Relaxed structures from a DFT study of interstitial H near the interface of SiO2 on Si(111)

They can include metastable forms and reference structures, such as a clean host or a free molecule. Learned potentials proposed many of the starting structures, and made any amorphous part.

A periodic cell (H7O85Si182, charge +1), relaxed in r2SCAN:
274
Lattice="11.5491 0 0 0 13.3358 0 -0.2515 0.7446 30.4363" pbc="T T T"
Si 7.54 0.189 0.648
Si 1.956 3.434 0.647
Si 9.479 3.694 0.64
Si 11.337 0.207 0.704
Si -0.005 6.925 0.737
Si 9.518 10.211 0.65
Si 1.811 10.277 0.724
Si 5.55 10.373 0.721
Si 3.756 0.354 0.811
Si 5.609 3.603 0.768
Si 7.652 6.833 0.821
Si 3.738 6.988 0.752
Si 11.435 2.489 1.32
Si 7.528 9.148 1.326
Si 7.579 2.465 1.352
Si 1.88 5.713 1.415
Si 1.798 12.518 1.442
Si 5.652 5.827 1.511
Si 11.448 9.149 1.497
Si 9.451 12.423 1.49
Si 9.611 5.849 1.591
Si 3.71 9.184 1.568
Si 5.64 12.529 1.591
Si 3.778 2.487 1.734
Si 7.578 9.139 3.744
Si 7.623 2.478 3.767
Si 11.439 2.491 3.75
Si 1.856 5.77 3.801
Si 11.45 9.142 3.846
Si 1.815 12.492 3.817
Si 9.499 12.456 3.84
Si 5.674 5.825 3.863
Si 9.576 5.795 3.923
Si 3.746 9.163 3.9
Si 5.666 12.496 3.923
Si 3.766 2.49 4.025
Si 1.794 1.366 4.633
Si 9.531 1.362 4.579
Si 7.609 4.694 4.603
Si 11.494 4.674 4.641
Si 1.822 8.005 4.607
Si 5.683 8.047 4.634
Si 9.507 8.051 4.61
Si 7.589 11.338 4.629
Si 11.444 11.37 4.617
Si 5.719 1.378 4.678
Si 3.764 4.725 4.694
Si 3.724 11.388 4.667
Si 1.814 1.361 7.001
Si 5.717 1.368 7.022
Si 9.542 1.364 6.954
Si 3.773 4.714 7.031
Si 7.623 4.699 6.965
Si 11.485 4.686 6.993
Si 1.838 8.014 6.965
Si 5.699 8.042 6.992
Si 9.53 8.037 6.982
Si 7.615 11.344 6.988
Si 3.749 11.373 7.02
Si 11.456 11.365 6.977
Si 9.543 3.585 7.746
Si 7.632 0.235 7.768
Si 11.443 0.242 7.783
Si 3.763 0.266 7.785
Si 1.848 3.583 7.789
Si 5.71 3.596 7.774
Si 3.768 6.935 7.781
Si 7.612 6.919 7.779
Si 11.463 6.918 7.76
Si 1.819 10.236 7.762
Si 5.684 10.26 7.787
Si 9.542 10.252 7.788
Si 1.858 3.587 10.138
Si 5.731 3.591 10.119
Si 9.554 3.59 10.099
Si -0.063 6.919 10.125
Si 3.781 6.923 10.129
Si 7.623 6.921 10.146
Si 1.829 10.227 10.118
Si 5.702 10.258 10.144
Si 7.634 13.57 10.125
Si 11.452 13.572 10.145
Si 3.776 0.261 10.155
Si 9.557 10.252 10.153
Si -0.085 2.473 10.885
Si 3.802 2.507 10.899
Si 7.649 2.457 10.892
Si 1.865 5.808 10.924
Si 5.691 5.8 10.925
Si 9.562 5.813 10.895
Si 3.767 9.144 10.898
Si 7.632 9.149 10.932
Si 1.839 12.447 10.887
Si 5.707 12.477 10.939
Si -0.086 9.123 10.963
Si 9.529 12.467 10.969
Si -0.068 2.473 13.227
Si 3.827 2.533 13.244
Si 7.675 2.452 13.244
Si 9.588 5.815 13.245
Si 3.776 9.14 13.241
Si 1.843 12.428 13.236
Si 1.89 5.807 13.29
Si 5.695 5.786 13.286
Si -0.086 9.112 13.343
Si 7.649 9.149 13.294
Si 5.716 12.477 13.31
Si 9.516 12.471 13.344
Si 1.898 1.356 13.841
Si 5.726 1.397 14.029
Si -0.043 4.688 14.025
Si 7.666 4.683 13.954
Si 5.707 8.029 13.98
Si 3.78 11.345 14.043
Si 9.589 1.373 14.116
Si 1.884 8.023 14.083
Si 9.521 7.994 14.149
Si -0.106 11.355 14.076
Si 3.78 4.716 14.201
Si 7.6 11.337 14.194
Si 1.954 1.331 16.122
Si 7.699 4.65 16.272
Si 5.717 8.023 16.302
Si 5.734 1.411 16.372
Si 0.002 4.694 16.37
Si 1.913 8.027 16.444
Si 3.764 11.328 16.395
Si 11.399 11.344 16.434
Si 9.636 1.391 16.507
Si 9.497 7.925 16.548
Si 7.57 11.309 16.615
Si 3.793 4.722 16.654
Si 3.823 13.573 17.036
Si 1.79 10.269 17.129
Si 0.101 13.601 17.067
Si 7.632 13.627 17.138
Si 1.836 3.436 17.152
Si 5.817 3.634 17.206
Si 9.63 3.664 17.22
Si 7.472 6.774 17.208
Si -0.012 6.906 17.172
Si 5.581 10.138 17.307
Si 9.517 10.146 17.317
Si 3.882 7.034 17.355
H 3.769 13.62 18.516
O 0.612 13.752 18.641
O 1.552 2.978 18.731
O 7.443 0.515 18.762
O 6.137 3.881 18.823
O 6.955 6.45 18.773
O 1.678 10.331 18.764
O 9.728 3.908 18.858
O 5.283 9.828 18.926
O 4.191 7.409 18.963
O 9.589 9.932 18.968
Si 1.242 1.608 19.541
Si 0.172 6.822 19.499
Si 6.598 5.159 19.72
H 1.194 5.837 19.932
Si 4.577 8.709 19.899
O 10.242 6.295 20.019
O 0.609 8.289 20.092
O 7.959 11.633 20.06
Si 8.056 13.239 20.104
Si 9.556 4.823 20.192
Si 1.64 9.549 20.172
O 2.584 1.095 20.283
O 9.599 13.672 20.261
Si 8.922 10.372 20.371
O 7.973 4.876 20.528
O 3.167 9.171 20.541
O 0.145 1.871 20.692
O 5.394 5.367 20.8
O 8.014 9.237 21.068
O 5.562 8.5 21.201
O 1.136 10.603 21.28
O 7.238 13.8 21.342
Si 10.657 0.834 21.368
O 10.058 10.745 21.441
O 10.275 4.151 21.453
O 4.808 1.494 21.561
Si 3.204 1.53 21.701
Si -0.102 11.279 22.041
O -0.1 12.891 21.95
O 2.691 3.03 22.079
Si 6.761 9.176 22.088
Si 6.108 0.948 22.339
Si 5.235 5.501 22.404
O 9.938 1.722 22.521
O 1.548 7.225 22.603
O 6.358 10.642 22.668
Si 10.404 3.261 22.776
O 6.665 6.047 22.897
O 4.018 6.478 22.855
O 2.696 13.867 22.883
H 0.758 7.624 22.973
O 6.768 2.114 23.239
O 5.081 4.11 23.231
O 0.359 3.25 23.296
O 5.651 13.07 23.281
Si 1.932 3.445 23.457
O 7.223 8.411 23.466
Si 2.576 6.474 23.601
O -0.006 10.848 23.588
O 9.541 3.925 23.947
O 2.21 4.944 23.894
Si 6.078 11.654 23.893
Si 7.143 6.946 24.133
Si 6.046 3.206 24.164
Si 2.32 0.843 24.436
O 2.422 2.444 24.636
O 8.524 6.28 24.706
O 0.798 13.749 24.736
O 4.853 11.178 24.831
H 9.909 13.138 24.783
O 2.323 11.053 24.91
O 7.348 11.86 24.895
O 7.178 4.041 24.975
Si 8.66 4.683 25.02
Si 0.761 10.677 24.987
O 2.491 7.157 25.076
O 5.137 2.459 25.277
O 6.06 6.891 25.351
O 0.74 9.117 25.369
O 3.352 13.393 25.403
Si 3.569 11.8 25.584
Si 11.116 13.16 25.605
Si 1.647 8.027 26.136
O 0.039 11.659 26.058
O 9.322 4.43 26.491
Si 7.548 12.149 26.472
O 5.081 4.664 26.57
Si 5.772 6.091 26.728
Si 4.892 3.076 26.751
O 7.513 13.735 26.813
O 10.81 0.766 26.889
O 8.937 11.457 26.931
O 0.542 7.249 27.046
O 2.749 8.668 27.132
O 3.746 11.551 27.184
O 3.44 2.89 27.388
O 6.375 11.49 27.364
O 7.187 5.838 27.485
O 4.756 6.931 27.624
O 10.522 9.367 27.688
O 5.928 2.35 27.756
O 9.595 6.907 27.777
Si 9.449 3.686 27.897
O 7.995 9.165 27.914
Si 7.226 1.442 28.014
Si 10.911 7.822 27.996
H 7.065 9.405 27.971
Si 9.196 10.256 27.994
O 1.433 1.53 28.15
O 8.461 2.47 28.097
Si 3.96 8.226 28.101
O 5.054 9.421 28.115
Si 5.002 11.042 28.055
Si -0.162 1.544 28.165
O 10.923 3.124 28.17
Si 8.319 6.299 28.506
Si 2.644 2.441 28.699
O 9.021 4.809 29.145
O 9.337 10.96 29.443
O 7.14 14.043 29.447
O 10.855 0.827 29.505
O 2.068 3.741 29.512
O -0.194 7.66 29.531
O 3.56 1.478 29.631
O 3.37 7.914 29.556
O 4.968 11.532 29.581
H 5.206 4.344 29.718
O 7.622 7.11 29.674
H 1.595 10.965 29.668

A periodic cell (H7O85Si182, charge +1), relaxed in r2SCAN:
274
Lattice="11.5491 0 0 0 13.3358 0 -0.2515 0.7446 30.4363" pbc="T T T"
Si 9.509 3.611 0.547
Si 7.6 0.207 0.674
Si 11.416 0.271 0.69
Si 1.939 3.449 0.722
Si 0.034 6.896 0.749
Si 3.743 6.929 0.743
Si 9.569 10.239 0.711
Si 1.846 10.284 0.71
Si 5.617 10.355 0.713
Si 3.762 0.396 0.771
Si 5.663 3.595 0.802
Si 7.623 6.899 0.885
Si 7.628 2.464 1.414
Si 11.438 2.506 1.417
Si 7.577 9.189 1.427
Si 1.835 12.526 1.433
Si 1.893 5.708 1.5
Si 9.603 5.799 1.471
Si 11.494 9.135 1.491
Si 3.75 9.159 1.502
Si 5.654 12.541 1.521
Si 9.527 12.464 1.485
Si 5.663 5.817 1.558
Si 3.803 2.506 1.742
Si 7.636 2.474 3.8
Si 11.461 2.494 3.805
Si 9.58 5.802 3.836
Si 11.475 9.145 3.846
Si 7.612 9.169 3.812
Si 1.841 12.501 3.811
Si 9.541 12.476 3.842
Si 1.869 5.772 3.86
Si 5.685 5.823 3.899
Si 3.773 9.159 3.856
Si 5.681 12.505 3.874
Si 3.784 2.491 4.035
Si 9.55 1.37 4.612
Si 7.636 4.701 4.604
Si 11.482 4.692 4.647
Si 1.85 8.018 4.611
Si 9.537 8.039 4.605
Si 5.699 8.056 4.64
Si 3.751 11.385 4.638
Si 7.611 11.378 4.629
Si 11.474 11.375 4.617
Si 1.816 1.367 4.654
Si 5.731 1.373 4.684
Si 3.779 4.721 4.726
Si 1.831 1.362 7.016
Si 5.725 1.366 7.027
Si 9.553 1.37 6.978
Si 7.64 4.709 6.967
Si 11.484 4.702 6.998
Si 1.856 8.03 6.969
Si 9.548 8.039 6.978
Si 5.708 8.052 6.997
Si 3.767 11.378 7.001
Si 7.628 11.369 6.988
Si 11.473 11.373 6.976
Si 3.783 4.715 7.055
Si 7.641 0.247 7.786
Si 11.456 0.247 7.795
Si 3.775 0.265 7.793
Si 1.849 3.589 7.792
Si 5.726 3.598 7.776
Si 9.552 3.594 7.761
Si 3.78 6.942 7.787
Si 7.625 6.929 7.779
Si 11.48 6.931 7.765
Si 1.837 10.249 7.761
Si 5.699 10.272 7.782
Si 9.553 10.261 7.775
Si 1.857 3.592 10.141
Si 5.738 3.597 10.121
Si 9.558 3.6 10.111
Si -0.054 6.934 10.127
Si 3.786 6.932 10.135
Si 7.63 6.933 10.147
Si 1.836 10.242 10.117
Si 5.709 10.269 10.14
Si 9.561 10.265 10.144
Si 7.638 13.58 10.137
Si 3.782 0.264 10.161
Si 11.457 13.581 10.154
Si -0.083 2.482 10.898
Si 3.805 2.513 10.9
Si 7.653 2.466 10.901
Si 1.868 5.814 10.924
Si 5.699 5.807 10.924
Si 9.57 5.827 10.894
Si 3.771 9.156 10.893
Si 7.638 9.163 10.929
Si 1.843 12.459 10.896
Si 5.712 12.483 10.945
Si -0.082 9.14 10.957
Si 9.533 12.476 10.975
Si -0.072 2.484 13.242
Si 3.825 2.539 13.248
Si 7.673 2.461 13.249
Si 9.592 5.831 13.242
Si 3.771 9.153 13.233
Si 1.84 12.443 13.242
Si 1.886 5.813 13.287
Si 5.697 5.795 13.285
Si -0.09 9.131 13.336
Si 7.648 9.166 13.293
Si 5.717 12.484 13.313
Si 9.513 12.484 13.351
Si 1.894 1.368 13.858
Si 7.674 4.695 13.947
Si 5.725 1.401 14.031
Si -0.047 4.701 14.036
Si 5.703 8.043 13.963
Si 3.776 11.357 14.039
Si 9.582 1.385 14.13
Si 1.875 8.032 14.065
Si 9.519 8.011 14.143
Si -0.109 11.37 14.083
Si 3.778 4.725 14.195
Si 7.599 11.352 14.206
Si 1.939 1.346 16.143
Si 7.706 4.659 16.262
Si 5.701 8.042 16.281
Si 5.725 1.409 16.374
Si -0.01 4.713 16.385
Si 1.893 8.035 16.42
Si 3.752 11.344 16.387
Si 11.39 11.363 16.443
Si 9.617 1.407 16.524
Si 9.485 7.946 16.54
Si 3.785 4.731 16.644
Si 7.563 11.329 16.634
Si 3.809 13.584 17.048
Si 1.781 10.273 17.109
Si 0.079 13.623 17.086
Si 1.824 3.456 17.163
Si 5.814 3.636 17.166
Si 7.457 6.791 17.171
Si -0.031 6.929 17.181
Si 7.619 13.645 17.181
Si 9.627 3.678 17.253
Si 3.861 7.047 17.321
Si 5.567 10.155 17.294
Si 9.511 10.161 17.325
H 3.764 13.618 18.528
O 0.55 0.461 18.672
O 1.532 3.008 18.746
O 6.922 6.468 18.727
O 1.673 10.308 18.745
O 7.435 0.54 18.809
O 6.163 3.863 18.776
O 9.743 3.91 18.896
O 4.143 7.434 18.93
O 5.251 9.848 18.91
O 9.595 9.941 18.977
Si 0.171 6.83 19.51
Si 1.205 1.647 19.562
Si 6.575 5.165 19.657
H 1.207 5.844 19.896
Si 4.544 8.72 19.867
O 10.254 6.29 20.055
O 0.605 8.291 20.132
O 8.004 11.669 20.077
Si 9.531 4.833 20.221
Si 1.628 9.56 20.165
Si 8.047 13.277 20.158
O 2.55 1.112 20.285
Si 8.932 10.383 20.381
O 9.555 13.798 20.362
O 7.938 4.905 20.487
O 3.151 9.182 20.553
O 0.141 1.932 20.742
O 5.317 5.362 20.675
O 5.546 8.483 21.147
O 8.01 9.245 21.063
O 1.133 10.654 21.241
Si 10.655 0.911 21.448
O 7.207 13.765 21.416
O 10.158 4.18 21.544
O 10.062 10.743 21.462
O 4.781 1.421 21.564
Si 3.181 1.49 21.71
Si 6.724 9.169 22.04
Si -0.097 11.311 22.027
O -0.123 12.923 21.957
O 2.719 2.983 22.155
Si 5.191 5.511 22.277
Si 6.054 0.9 22.392
O 1.393 6.826 22.587
O 6.318 10.648 22.583
O 10.029 1.789 22.668
O 6.639 6.096 22.684
O 3.947 6.454 22.747
Si 10.437 3.356 22.886
H 0.58 7.187 22.944
O 2.67 13.796 22.866
O 5.105 4.117 23.099
O 6.657 2.043 23.348
O 0.423 3.452 23.296
O 5.6 13.021 23.338
Si 1.993 3.413 23.545
O 7.101 8.426 23.458
Si 2.564 6.358 23.601
O 0.041 10.874 23.569
Si 6.049 11.582 23.861
Si 7.019 6.909 24.006
Si 6 3.271 24.139
O 9.669 4.019 24.134
O 2.459 4.833 24.098
Si 2.288 0.733 24.421
O 2.357 2.319 24.683
O 8.411 6.35 24.651
O 0.773 13.61 24.698
O 7.194 4.09 24.829
O 4.844 11.061 24.8
H 9.875 13.069 24.831
O 7.347 11.729 24.855
O 2.415 7.19 25
Si 0.736 10.6 24.981
O 2.322 10.88 25.016
Si 8.626 4.776 25.068
O 5.785 6.662 25.06
O 5.046 2.764 25.345
O 0.581 9.037 25.314
O 3.328 13.27 25.37
Si 3.58 11.691 25.583
Si 11.108 13.07 25.616
Si 1.504 7.959 26.079
O 0.011 11.56 26.068
Si 7.542 11.968 26.433
O 9.071 4.67 26.624
Si 5.686 6.227 26.615
Si 5.023 3.201 26.9
O 8.988 11.372 26.891
O 7.347 13.485 26.888
O 10.884 13.972 26.928
O 5.703 4.67 26.993
O 0.394 7.126 26.956
O 7.037 6.896 27.192
O 2.487 8.63 27.187
O 3.872 11.505 27.177
O 4.357 6.813 27.282
O 6.492 11.001 27.264
O 3.552 3.265 27.529
H 7.276 9.751 27.634
O 8.422 2.39 27.722
O 5.845 2.123 27.771
O 10.876 3.133 27.84
O 10.686 9.368 27.787
O 1.505 1.732 27.939
Si 9.361 3.689 27.882
O 8.104 9.21 27.897
Si 7.234 1.352 27.98
Si 3.744 8.08 28.045
Si 9.433 10.328 28.027
Si 5.045 10.822 28.03
Si -0.093 1.633 28.051
O 9.514 7.077 28.09
Si 10.981 7.773 28.082
O 4.895 9.22 28.09
Si 7.998 7.534 28.251
Si 2.642 2.608 28.681
O 9.119 4.42 29.315
O 7.319 0.743 29.464
O 11.016 1.021 29.479
O 0.049 7.615 29.544
O 3.335 7.67 29.532
O 9.368 10.987 29.466
O 5.193 11.391 29.512
O 3.49 1.566 29.6
O 1.965 3.806 29.559
O 7.323 7.457 29.669
H 1.602 10.982 29.65
H 5.265 4.351 29.753

A periodic cell (H7O85Si182, charge +1), relaxed in r2SCAN:
274
Lattice="11.5491 0 0 0 13.3358 0 -0.2515 0.7446 30.4363" pbc="T T T"
Si 7.613 0.184 0.64
Si 9.549 3.62 0.567
Si 11.453 0.289 0.684
Si 1.959 3.45 0.738
Si 0.01 6.884 0.715
Si 1.856 10.273 0.724
Si 5.602 10.285 0.728
Si 9.595 10.271 0.674
Si 3.779 0.385 0.768
Si 5.673 3.592 0.81
Si 3.774 6.962 0.766
Si 7.634 6.835 0.873
Si 7.647 2.452 1.379
Si 11.463 2.508 1.445
Si 7.607 9.154 1.355
Si 1.851 12.518 1.436
Si 1.9 5.724 1.451
Si 9.617 5.788 1.517
Si 11.492 9.124 1.473
Si 5.67 12.505 1.479
Si 9.552 12.481 1.474
Si 5.665 5.808 1.583
Si 3.737 9.159 1.579
Si 3.821 2.493 1.748
Si 7.648 2.462 3.778
Si 11.475 2.489 3.824
Si 1.88 5.776 3.832
Si 11.478 9.133 3.832
Si 7.622 9.152 3.763
Si 1.85 12.494 3.813
Si 5.691 12.484 3.845
Si 9.553 12.479 3.83
Si 5.686 5.816 3.918
Si 9.59 5.795 3.866
Si 3.771 9.149 3.912
Si 3.795 2.479 4.039
Si 9.556 1.366 4.614
Si 7.641 4.686 4.604
Si 1.843 8.006 4.624
Si 9.539 8.037 4.604
Si 5.716 8.052 4.643
Si 3.761 11.386 4.647
Si 7.623 11.361 4.6
Si 11.479 11.365 4.607
Si 1.827 1.358 4.663
Si 5.745 1.355 4.666
Si 3.777 4.713 4.724
Si 11.501 4.691 4.651
Si 1.837 1.355 7.022
Si 5.731 1.355 7.015
Si 9.556 1.365 6.978
Si -0.055 4.699 7.002
Si 7.641 4.699 6.967
Si 1.853 8.02 6.978
Si 5.718 8.048 6.999
Si 9.549 8.038 6.978
Si 3.773 11.378 7.006
Si 7.633 11.359 6.968
Si 11.476 11.366 6.969
Si 3.782 4.709 7.054
Si 7.645 0.236 7.779
Si 11.458 0.24 7.792
Si 3.782 0.263 7.797
Si 1.852 3.583 7.8
Si 5.726 3.588 7.769
Si 9.557 3.589 7.758
Si 3.784 6.938 7.785
Si 7.63 6.921 7.78
Si 11.477 6.927 7.772
Si 1.84 10.246 7.757
Si 5.706 10.269 7.78
Si 9.555 10.258 7.773
Si 1.856 3.589 10.148
Si 5.735 3.591 10.117
Si 9.559 3.596 10.11
Si -0.057 6.93 10.132
Si 3.787 6.929 10.133
Si 7.63 6.928 10.147
Si 1.836 10.24 10.114
Si 5.71 10.267 10.139
Si 9.56 10.263 10.142
Si 7.637 13.574 10.133
Si 3.784 0.262 10.164
Si 11.456 13.576 10.153
Si -0.085 2.477 10.9
Si 3.805 2.51 10.905
Si 7.652 2.461 10.896
Si 1.868 5.813 10.926
Si 5.698 5.802 10.922
Si 9.568 5.821 10.896
Si 3.771 9.154 10.89
Si 7.637 9.16 10.928
Si 1.842 12.456 10.896
Si 5.712 12.48 10.947
Si -0.083 9.139 10.956
Si 9.532 12.473 10.976
Si -0.078 2.481 13.245
Si 7.668 2.458 13.247
Si 9.587 5.828 13.243
Si 3.768 9.153 13.232
Si 1.835 12.441 13.244
Si 3.821 2.538 13.252
Si 1.883 5.814 13.289
Si 5.694 5.793 13.284
Si -0.093 9.131 13.335
Si 7.643 9.166 13.293
Si 5.711 12.483 13.315
Si 9.508 12.483 13.353
Si 1.889 1.367 13.86
Si 7.669 4.692 13.948
Si 5.721 1.4 14.035
Si -0.051 4.7 14.036
Si 5.699 8.042 13.963
Si 3.771 11.356 14.042
Si 9.574 1.384 14.134
Si 1.871 8.034 14.067
Si 9.515 8.01 14.139
Si -0.115 11.369 14.086
Si 3.774 4.725 14.197
Si 7.593 11.353 14.207
Si 1.929 1.346 16.145
Si 7.7 4.66 16.263
Si 5.693 8.044 16.281
Si 5.715 1.413 16.379
Si -0.017 4.716 16.384
Si 1.886 8.041 16.423
Si 3.742 11.346 16.392
Si 11.378 11.364 16.447
Si 9.604 1.409 16.531
Si 9.478 7.949 16.533
Si 3.778 4.733 16.645
Si 7.549 11.335 16.635
Si 1.77 10.278 17.118
Si 0.066 13.624 17.087
Si 3.799 13.586 17.051
Si 1.816 3.458 17.163
Si 5.807 3.641 17.169
Si 7.453 6.794 17.166
Si -0.039 6.934 17.178
Si 7.604 13.649 17.197
Si 9.621 3.68 17.256
Si 3.853 7.049 17.323
Si 5.558 10.155 17.297
Si 9.491 10.162 17.321
H 3.755 13.621 18.532
O 0.534 0.464 18.673
O 1.52 3.012 18.745
O 6.926 6.475 18.726
O 7.409 0.546 18.826
O 6.158 3.871 18.779
O 1.66 10.318 18.755
O 9.742 3.913 18.9
O 4.133 7.435 18.932
O 5.247 9.846 18.916
O 9.552 9.933 18.972
Si 0.166 6.836 19.504
Si 1.187 1.652 19.561
Si 6.576 5.174 19.655
H 1.204 5.849 19.887
Si 4.535 8.719 19.871
O 10.251 6.295 20.056
O 0.599 8.294 20.134
O 7.971 11.673 20.085
Si 9.531 4.838 20.224
Si 1.619 9.566 20.174
Si 8.021 13.281 20.176
O 2.53 1.115 20.285
Si 8.902 10.386 20.378
O 9.529 13.804 20.373
O 7.936 4.91 20.489
O 3.144 9.186 20.556
O 0.119 1.942 20.736
O 5.317 5.383 20.672
O 7.994 9.249 21.082
O 5.535 8.474 21.153
O 1.123 10.65 21.26
Si 10.637 0.92 21.448
O 10.049 10.758 21.433
O 7.196 13.765 21.449
O 4.771 1.412 21.551
O 10.16 4.194 21.552
Si 3.172 1.488 21.706
O -0.132 12.933 21.944
Si -0.12 11.321 22.018
Si 6.706 9.162 22.054
O 2.727 2.985 22.158
Si 5.196 5.516 22.273
Si 6.018 0.877 22.409
O 1.398 6.789 22.555
O 6.285 10.63 22.604
O 10.021 1.804 22.672
O 6.647 6.092 22.688
O 3.953 6.455 22.765
Si 10.448 3.366 22.89
H 0.568 7.133 22.888
O 2.664 13.795 22.863
O 5.119 4.11 23.073
O 0.437 3.442 23.293
O 5.532 12.986 23.323
O 6.591 1.996 23.412
O 7.082 8.418 23.475
Si 2.005 3.407 23.551
Si 2.556 6.349 23.595
O -0.031 10.888 23.564
Si 6.021 11.572 23.879
Si 7.022 6.899 24.014
Si 5.991 3.284 24.146
O 9.706 4.048 24.145
O 2.467 4.829 24.109
Si 2.274 0.727 24.416
O 2.375 2.311 24.686
O 8.402 6.351 24.688
O 0.751 13.626 24.673
O 7.222 4.073 24.801
O 4.822 11.038 24.831
O 7.324 11.755 24.848
O 2.281 10.856 24.94
H 9.855 13.1 24.879
O 2.361 7.2 24.982
Si 0.685 10.612 24.963
Si 8.641 4.772 25.078
O 5.786 6.613 25.064
O 0.521 9.05 25.301
O 5.03 2.901 25.389
O 3.293 13.239 25.374
Si 3.52 11.654 25.561
Si 11.108 13.096 25.631
Si 1.424 7.955 26.05
O 0.018 11.586 26.068
Si 7.565 12.016 26.423
O 9.056 4.655 26.637
Si 5.699 6.261 26.635
O 7.551 13.576 26.813
O 10.942 0.68 26.936
O 0.33 7.126 26.931
O 8.933 11.292 26.887
Si 5.123 3.274 26.954
O 5.865 4.733 27.083
O 4.281 6.744 27.248
O 6.826 7.279 27.224
O 2.431 8.615 27.172
O 3.721 11.405 27.172
O 6.373 11.314 27.271
H 5.809 8.736 27.497
O 3.671 3.362 27.623
O 5.95 2.14 27.732
O 4.957 9.181 27.743
O 10.953 3.194 27.802
O 10.607 9.365 27.791
O 1.585 1.803 27.875
O 8.519 2.414 27.88
Si 9.434 3.732 27.916
Si 7.333 1.354 27.972
Si -0.015 1.695 28.029
O 9.409 7.057 27.951
Si 10.868 7.769 28.034
Si 3.675 8.023 27.976
Si 5.017 10.907 27.964
Si 9.312 10.295 28.101
Si 7.963 7.652 28.313
O 8.048 9.27 28.297
Si 2.699 2.645 28.689
O 9.244 4.487 29.339
O 7.308 14.009 29.432
O 11.123 1.103 29.474
O -0.072 7.548 29.501
O 3.485 7.863 29.529
O 5.005 11.128 29.522
O 9.484 11.137 29.456
O 3.511 1.565 29.597
O 1.982 3.812 29.574
O 7.326 7.186 29.693
H 1.656 10.955 29.668
H 5.252 4.368 29.765
